Relaxed surfaces of Cs3Ga13As10 (R-3)

Miller indices refer to the conventional cell with roughly a = 15.3 Å, c = 18.7 Å. A slab's termination, or an adsorbate's site, needn't be the most stable one. Unless it was free, the lattice is the bulk crystal's, which may come from another functional.

A (10-11) slab (20 As, 6 Cs and 26 Ga atoms), relaxed in r2SCAN with the first 20 atoms held:
52
Lattice="10.8512 0 0 -0.0514 10.8511 0 0 0 25.9988" pbc="T T F"
As 5.369 10.848 10.946
Cs -0.009 5.409 10.95
Ga 0.008 1.278 11.488
Ga 10.796 9.595 11.514
Ga 7.459 3.376 11.58
Ga 7.319 7.422 11.576
Ga 3.413 3.373 11.701
Ga 3.305 7.386 11.665
Ga 5.479 2.189 12.333
As 5.335 8.769 12.318
As 10.829 2.752 13.637
Ga 8.637 4.138 13.562
As 8.692 6.778 13.616
Cs 8.044 10.847 13.616
Cs 2.704 0.056 13.675
As 2.056 4.124 13.675
Ga 2.112 6.764 13.729
As 10.771 8.15 13.653
As 5.413 2.133 14.973
Ga 5.269 8.713 14.958
Cs 5.418 2.786 7.948
As 8.004 5.453 8.071
Cs 5.367 8.116 8.083
As 2.741 5.454 8.174
Ga 1.204 3.55 8.497
Ga 9.532 3.587 8.461
Ga 1.179 7.341 8.545
Ga 9.515 7.301 8.517
Ga 3.426 0.025 9.15
Ga 7.429 0.006 9.134
As 8.85 1.955 10.127
As 2.016 2.014 10.179
As 2.001 8.903 10.194
As 8.766 8.904 10.194
As 4.088 5.406 10.28
Ga 6.746 5.371 10.322
Ga 7.347 7.508 15.635
Ga 3.371 3.388 15.69
Ga 7.46 3.513 15.683
Ga 3.197 7.581 15.771
Ga 10.822 1.356 15.862
Ga 10.746 9.622 15.882
As 5.405 0.063 16.252
Ga 4.563 5.515 16.375
As 6.825 5.505 17.008
Ga 7.781 0.05 17.121
Cs 10.673 5.512 17.142
Ga 3.064 0.083 17.176
As 8.853 2.146 17.191
As 1.931 2.178 17.216
As 8.799 8.794 17.167
As 1.844 8.857 17.299

A (12-32) slab (60 As, 18 Cs and 78 Ga atoms), relaxed in r2SCAN with the first 64 atoms held:
156
Lattice="15.3822 0 0 0.0725 18.765 0 0 0 30.1817" pbc="T T F"
Ga 2.376 8.902 12.562
As 13.123 18.321 12.616
Ga 0.12 12.202 12.79
Cs 3.942 1.573 12.863
As 11.608 1.571 12.87
As 0.074 2.8 12.867
As 0.071 9.749 12.888
As 3.919 10.978 12.886
Cs 11.585 10.976 12.892
Ga 0.025 0.348 12.965
As 2.477 12.993 13.139
Ga 13.151 3.647 13.193
Ga 12.252 14.49 13.602
Ga 3.283 5.103 13.672
As 7.749 1.198 14.032
As 5.845 4.717 13.962
Cs 9.695 4.758 13.99
As 8.697 8.27 14.038
Cs 5.886 14.086 14.028
As 9.721 14.074 13.99
Ga 7.724 10.618 14.066
Ga 6.941 17.648 14.111
As 2.864 7.408 14.477
As 12.625 7.427 14.532
Ga 12.659 16.73 14.544
Ga 3.051 16.852 14.563
Ga 1.506 3.643 14.736
As 14.075 12.963 14.751
Ga 10.086 1.193 14.92
Ga 5.424 10.479 14.939
Ga 14.571 8.908 15.049
Ga 1.12 18.247 15.033
Ga 6.789 6.822 15.149
Ga 8.72 16.161 15.133
Ga 2.485 14.59 15.243
Ga 13.132 5.111 15.261
Ga 6.33 2.661 15.446
As 9.216 12.106 15.431
Ga 4.858 8.217 15.619
Ga 10.632 8.339 15.637
As 10.666 17.642 15.65
As 5.044 17.661 15.705
As 0.087 5.106 16.15
Ga 0.968 7.421 16.071
Ga 0.185 14.451 16.116
As 14.593 16.799 16.143
Cs 13.523 1.546 16.192
As 1.991 1.588 16.219
Cs 2.022 10.983 16.154
As 13.57 10.995 16.192
Ga 4.553 1.201 16.51
Ga 11.039 10.579 16.579
Ga 10.067 2.657 16.989
As 5.431 12.076 17.043
Ga 7.812 5.957 17.217
As 7.762 3.504 17.314
Cs 3.894 4.731 17.318
As 11.61 4.733 17.312
As 3.989 14.091 17.296
Cs 11.706 14.093 17.29
As 7.838 15.32 17.294
Ga 7.788 12.867 17.391
As 10.168 6.748 17.565
Ga 5.533 16.167 17.62
As 5.266 5.911 8.043
As 7.765 9.183 8.286
Cs 3.657 16.806 8.323
As 3.91 7.893 8.523
Ga 7.352 6.89 8.793
Cs 1.745 10.82 8.811
Ga 5.551 9.596 9.145
As 2.057 1.466 9.494
Cs 13.683 1.603 9.543
As 0.099 7.531 9.454
As 13.523 10.923 9.46
As 0.975 14.272 9.451
Ga 11.136 11.281 9.649
Ga 4.479 1.984 9.668
As 10.393 13.631 9.768
As 4.9 13.676 9.91
Ga 4.977 4.419 9.981
Ga 14.962 5.334 10.137
As 6.303 0.356 10.189
Ga 9.159 9.82 10.225
Ga 10.643 4.287 10.404
Ga 8.724 5.817 10.533
Ga 2.362 7.467 10.485
Ga 14.496 12.942 10.648
Ga 0.245 16.213 10.617
Ga 1.189 3.518 10.726
Ga 5.413 11.455 10.829
Ga 10.085 2.007 10.89
Ga 14.016 8.939 10.91
Ga 6.671 14.93 10.927
Ga 12.352 14.128 11.046
Ga 2.864 14.461 11.119
Ga 13.218 16.357 11.138
As 1.554 18.33 11.051
As 2.992 5.137 11.233
As 12.727 5.165 11.252
Cs 9.631 17.181 11.358
Ga 7.723 1.87 11.645
Ga 8.754 13.559 11.587
As 6.863 4.278 11.681
As 7.771 11.309 11.713
As 5.795 17.245 11.747
As 9.693 7.82 11.79
Ga 12.272 7.498 12.027
Cs 5.74 7.78 11.956
Ga 3.294 16.738 12.122
Ga 4.615 8.331 18.06
Cs 2.168 17.289 18.226
Ga 11.019 17.571 18.155
As 2.113 7.824 18.434
As 13.598 17.249 18.392
As 0.973 2.026 18.501
Ga 0.113 4.434 18.537
As 0.138 13.76 18.469
Ga 14.537 11.51 18.595
Cs 13.659 7.888 18.824
As 10.491 1.139 18.93
As 4.844 1.167 18.949
Ga 10.073 8.712 19.044
As 6.355 6.739 19.131
Ga 5.045 10.608 19.063
Ga 10.939 10.941 19.135
Ga 13.133 4.297 19.292
Ga 1.238 10.139 19.255
Ga 9.275 16.13 19.271
Ga 2.495 13.614 19.353
Ga 6.647 2.786 19.455
Ga 8.795 12.127 19.534
Ga 14.494 0.487 19.649
Ga 7.664 8.856 19.565
Ga 5.546 17.602 19.696
Ga 12.575 2.017 19.778
Ga 8.256 0.97 20.045
As 1.533 5.948 19.993
Ga 14.132 15.249 19.957
Ga 2.859 1.885 20.201
As 3.009 11.393 20.271
As 12.898 11.438 20.414
Ga 3.357 4.32 20.514
Ga 12.155 13.788 20.533
Cs 9.535 4.701 20.638
As 5.779 4.838 20.688
As 6.934 10.797 20.731
As 9.768 14.146 20.722
As 7.81 17.538 20.728
Ga 2.357 15.473 21.037
Cs 6.164 14.249 21.371
Ga 0.557 18.179 21.389
As 3.999 17.176 21.658
Cs 4.252 8.263 21.859
As 0.144 15.886 21.896
As 2.57 0.393 22.139

A (02-21) slab (40 As, 12 Cs and 52 Ga atoms), relaxed in r2SCAN:
104
Lattice="15.3095 0 0 -7.6547 13.3423 0 0 0 28.2345" pbc="T T F"
Cs 4.64 0.383 7.923
Cs -1.352 2.429 7.965
As 10.596 3.905 8.231
Ga -6.435 12.754 8.402
As 6.884 5.619 8.472
Ga 8.23 3.589 8.786
As 2.934 7.193 8.881
As -2.839 7.427 8.907
Cs 5.975 9.732 9.021
As 0.15 12.394 8.986
As 4.06 13.185 9.238
As -5.591 10.484 9.268
Ga -3.273 9.782 9.412
Ga 2.338 11.468 9.408
Ga 1.085 5.785 9.499
As 1.74 3.408 9.567
Ga 10.725 5.914 9.698
Ga 10.504 1.962 9.759
Ga 4.766 5.762 9.807
As 4.129 3.422 9.874
Ga 8.41 6.845 9.875
Ga 7.92 1.311 10.007
Ga -1.039 6.84 10.428
Ga 2.379 9.079 10.4
Ga -1.257 10.956 10.432
As 0.027 0.023 10.63
As 0.039 8.971 11.253
Ga -6.083 11.615 11.441
Ga 5.356 12.949 11.365
Ga 0.8 2.191 11.543
Ga 5.394 6.799 12.03
Ga 6.703 1.31 12.114
As 10.927 5.217 12.141
Ga 7.748 7.768 12.08
Ga 10.448 2.73 12.176
Ga 4.73 2.803 12.216
As 3.863 8.878 12.498
As -1.878 12.305 12.548
As -1.958 5.549 12.553
Cs -3.862 8.933 12.617
Cs 1.911 5.472 12.734
Cs 1.995 12.223 12.657
As 12.451 1.549 12.935
As 7.797 10.065 12.875
Ga 5.44 10.91 12.856
Ga -0.99 3.191 12.973
Ga -4.408 12.617 12.98
As 2.723 1.704 13.067
Ga 9.033 6.315 13.608
As 8.535 2.219 13.708
As 5.291 4.725 13.746
Ga -0.034 8.897 13.702
Ga 7.689 4.445 14.533
As 2.364 8.618 14.488
As -0.881 11.123 14.526
Ga -1.378 7.027 14.626
As 4.932 11.639 15.167
Ga 12.062 0.725 15.255
Ga 8.644 10.151 15.261
As -4.796 11.793 15.3
Ga 2.214 2.432 15.379
As -0.142 3.278 15.359
Cs 5.744 7.871 15.5
Cs 5.659 1.12 15.578
Cs 11.516 4.409 15.617
As 9.532 1.038 15.687
As 3.792 4.464 15.737
As 9.613 7.793 15.681
Ga 2.924 10.54 16.019
As -3.272 8.125 16.093
Ga -2.793 10.612 16.059
Ga 0.952 12.032 16.121
Ga -0.094 5.575 16.154
Ga 2.261 6.543 16.205
Ga 6.854 11.151 16.691
Ga 13.738 1.727 16.794
Ga 2.299 0.393 16.869
As 7.615 4.371 16.982
As 7.628 13.319 17.605
Ga 8.912 2.386 17.803
Ga 5.276 4.263 17.835
Ga 8.693 6.502 17.806
Ga -0.265 12.031 18.228
Ga -0.755 6.498 18.36
Ga 2.889 7.58 18.428
As 3.525 9.921 18.361
Ga -3.07 7.429 18.536
Ga -2.849 11.38 18.476
Ga 6.57 7.558 18.736
As 5.915 9.934 18.667
Ga 5.316 1.874 18.827
Ga 10.928 3.561 18.822
As 3.595 0.157 18.997
As 13.245 2.858 18.966
As 7.504 0.949 19.248
Cs 1.68 3.61 19.213
As 10.494 5.915 19.327
As 4.721 6.15 19.353
Ga -0.575 9.753 19.448
Ga 14.09 0.589 19.833
As 0.771 7.723 19.763
As -2.942 9.437 20.003
Cs 9.007 10.913 20.269
Cs 3.015 12.959 20.312

A (21-31) slab (60 As, 18 Cs and 78 Ga atoms), relaxed in r2SCAN:
156
Lattice="10.8512 0 0 0.1542 24.3094 0 0 0 30.8837" pbc="T T F"
Cs 5.545 20.138 7.913
Cs 8.151 14.558 7.988
As 8.859 18.516 8.269
As 2.232 18.566 8.33
Ga 1.35 20.717 8.926
Ga 0.127 17.623 8.978
Ga 9.707 20.62 9.114
Cs 10.73 0.091 9.153
As 5.504 16.609 9.25
As 1.946 3.097 9.324
As 5.495 12.231 9.309
Ga 7.73 5.413 9.386
Ga 8.692 3.202 9.471
As 1.955 7.172 9.488
As 8.997 7.378 9.49
As 6.836 23.656 9.468
Ga 3.213 5.182 9.577
Ga 0.164 13.141 9.776
Ga 4.417 23.822 9.958
Ga 7.391 17.857 10.244
Ga 3.73 10.891 10.286
Ga 3.601 17.81 10.314
Ga 5.516 5.115 10.43
Ga 7.234 10.953 10.375
Ga 5.434 14.486 10.605
As 2.919 21.85 10.598
As 8.186 21.87 10.647
Ga 7.421 1.43 10.694
As 10.849 3.738 10.7
As 10.903 15.886 10.708
Ga 3.329 1.686 10.805
Ga 10.885 6.371 10.828
Ga 3.319 8.502 11.056
Ga 7.604 8.573 11.114
As 2.056 12.33 11.399
As 8.946 12.427 11.402
As 4.273 19.958 11.539
Ga 6.874 19.869 11.581
As 5.46 2.751 11.658
As 5.467 7.266 11.809
Ga 2.292 16.382 11.874
As 8.814 16.482 11.867
Ga 7.489 14.324 12.02
Ga 3.465 14.202 12.064
Cs 0.218 19.464 12.16
Ga 1.418 22.867 12.479
Ga 9.72 22.886 12.491
As 1.99 0.929 12.723
As 8.798 0.914 12.703
Ga 10.83 2.396 12.852
Cs 2.691 4.898 13.09
Cs 8.177 4.984 13.113
Ga 10.874 7.41 13.144
Cs 5.665 22.994 13.112
As 2.078 8.824 13.225
Cs 5.455 10.861 13.232
As 8.874 8.848 13.26
Ga 1.334 11.175 13.468
Ga 9.63 11.223 13.464
Ga 7.614 19.77 13.928
Ga 3.596 19.675 13.977
As 5.424 2.45 14.157
Cs 10.919 14.55 14.203
As 2.242 17.568 14.243
Ga 8.792 17.643 14.189
As 5.435 6.992 14.285
Ga 4.182 14.051 14.386
As 6.85 14.029 14.461
As 2.176 21.633 14.512
As 9.027 21.678 14.551
Ga 3.275 1.121 14.832
Ga 7.553 1.139 14.851
Ga 10.824 3.49 15.131
Ga 3.403 8.217 15.201
Ga 7.418 8.273 15.151
As 10.858 6.101 15.412
As 8.225 12.184 15.431
Ga 5.645 19.639 15.363
Ga 5.36 4.671 15.52
As 2.781 12.125 15.453
As 0.148 18.208 15.471
Ga 3.587 16.037 15.732
Ga 7.602 16.092 15.683
Ga 0.181 20.819 15.753
Ga 3.452 23.17 16.032
Ga 7.731 23.189 16.052
As 1.979 2.632 16.333
As 8.829 2.676 16.372
As 4.155 10.28 16.422
Ga 6.823 10.259 16.498
As 8.763 6.741 16.641
As 5.57 17.317 16.599
Ga 2.214 6.666 16.695
Cs 0.087 9.759 16.681
As 5.582 21.86 16.726
Ga 7.409 4.635 16.907
Ga 3.391 4.539 16.956
Ga 1.376 13.086 17.419
Ga 9.671 13.135 17.416
As 2.132 15.461 17.624
Cs 5.55 13.449 17.652
As 8.927 15.486 17.658
Ga 0.131 16.899 17.74
Cs 5.34 1.316 17.771
Cs 2.829 19.325 17.77
Cs 8.315 19.411 17.794
Ga 0.176 21.914 18.032
As 2.207 23.395 18.18
As 9.016 23.381 18.161
Ga 1.285 1.423 18.393
Ga 9.587 1.442 18.405
Cs 10.787 4.845 18.723
Ga 7.541 10.108 18.82
Ga 3.516 9.986 18.864
As 2.191 7.827 19.017
Ga 8.713 7.927 19.009
As 5.538 17.043 19.075
As 5.545 21.559 19.226
Ga 4.131 4.44 19.302
As 6.732 4.351 19.344
As 2.059 11.883 19.482
As 8.949 11.979 19.485
Ga 3.402 15.737 19.77
Ga 7.686 15.808 19.828
Ga 0.121 17.939 20.056
Ga 7.676 22.623 20.079
As 2.819 2.439 20.237
As 0.102 8.423 20.175
As 0.156 20.571 20.184
Ga 3.584 22.88 20.189
As 8.086 2.46 20.285
Ga 5.572 9.823 20.278
Ga 3.771 13.356 20.508
Ga 5.49 19.195 20.454
Ga 3.614 6.452 20.639
Ga 7.404 6.499 20.57
Ga 7.276 13.418 20.598
Ga 6.588 0.488 20.926
Ga 10.841 11.169 21.108
Ga 7.792 19.128 21.307
As 4.17 0.653 21.416
As 2.008 16.932 21.394
As 9.05 17.137 21.396
Ga 2.314 21.108 21.413
Ga 3.276 18.896 21.498
As 5.501 7.701 21.634
As 5.511 12.079 21.575
As 9.059 21.212 21.559
Cs 0.275 24.219 21.731
Ga 1.299 3.69 21.769
Ga 10.878 6.686 21.906
Ga 9.656 3.592 21.958
As 8.773 5.743 22.554
As 2.146 5.793 22.615
Cs 2.854 9.752 22.896
Cs 5.46 4.171 22.97

A (10-11) slab (20 As, 6 Cs and 26 Ga atoms), relaxed in r2SCAN with the first 16 atoms held:
52
Lattice="10.8512 0 0 -0.0514 10.8511 0 0 0 27.2849" pbc="T T F"
Ga 3.171 0.126 12.324
Ga 7.46 0.091 12.314
Cs 5.34 2.832 13.556
Ga 1.154 3.396 13.58
Ga 9.471 3.37 13.556
As 2.598 5.536 13.602
As 7.996 5.52 13.57
Ga 1.123 7.686 13.616
Ga 9.441 7.659 13.592
Cs 5.255 8.223 13.616
Ga 7.475 0.078 14.848
Ga 3.185 0.114 14.858
As 8.77 2.072 15.546
As 1.894 2.129 15.58
As 8.703 8.947 15.604
As 1.863 8.969 15.601
Cs 2.54 0.212 8.126
Ga 5.345 9.116 8.817
As 5.315 2.125 9.411
Ga 10.641 1.808 9.672
Ga 3.771 7.892 10.324
Ga 6.929 7.942 10.282
Ga 7.05 3.341 10.546
Ga 3.588 3.39 10.587
Cs 10.696 5.592 10.678
Ga 10.705 10.232 10.661
As 5.325 0.039 10.783
Ga 3.959 5.663 11.403
As 1.798 2.082 11.516
As 8.811 2.08 11.539
As 6.664 5.609 11.454
As 1.855 8.936 11.538
As 8.753 8.941 11.584
As 3.943 5.54 15.705
Ga 6.579 5.456 15.836
Cs 10.724 5.537 16.123
As 5.324 0.062 16.174
Ga 10.769 1.412 16.953
Ga 7.337 3.402 17.028
Ga 3.369 7.644 17.049
Ga 7.225 7.55 17.003
Ga 10.709 9.675 16.967
Ga 3.148 3.562 17.14
Ga 5.248 2.311 17.348
As 5.299 9.015 17.752
Ga 8.852 4.501 18.567
Ga 1.705 6.677 18.615
As 10.689 2.978 19.007
As 10.672 8.149 19.022
As 1.922 4.298 19.144
As 8.544 6.873 19.051
Cs 8.125 10.801 19.5
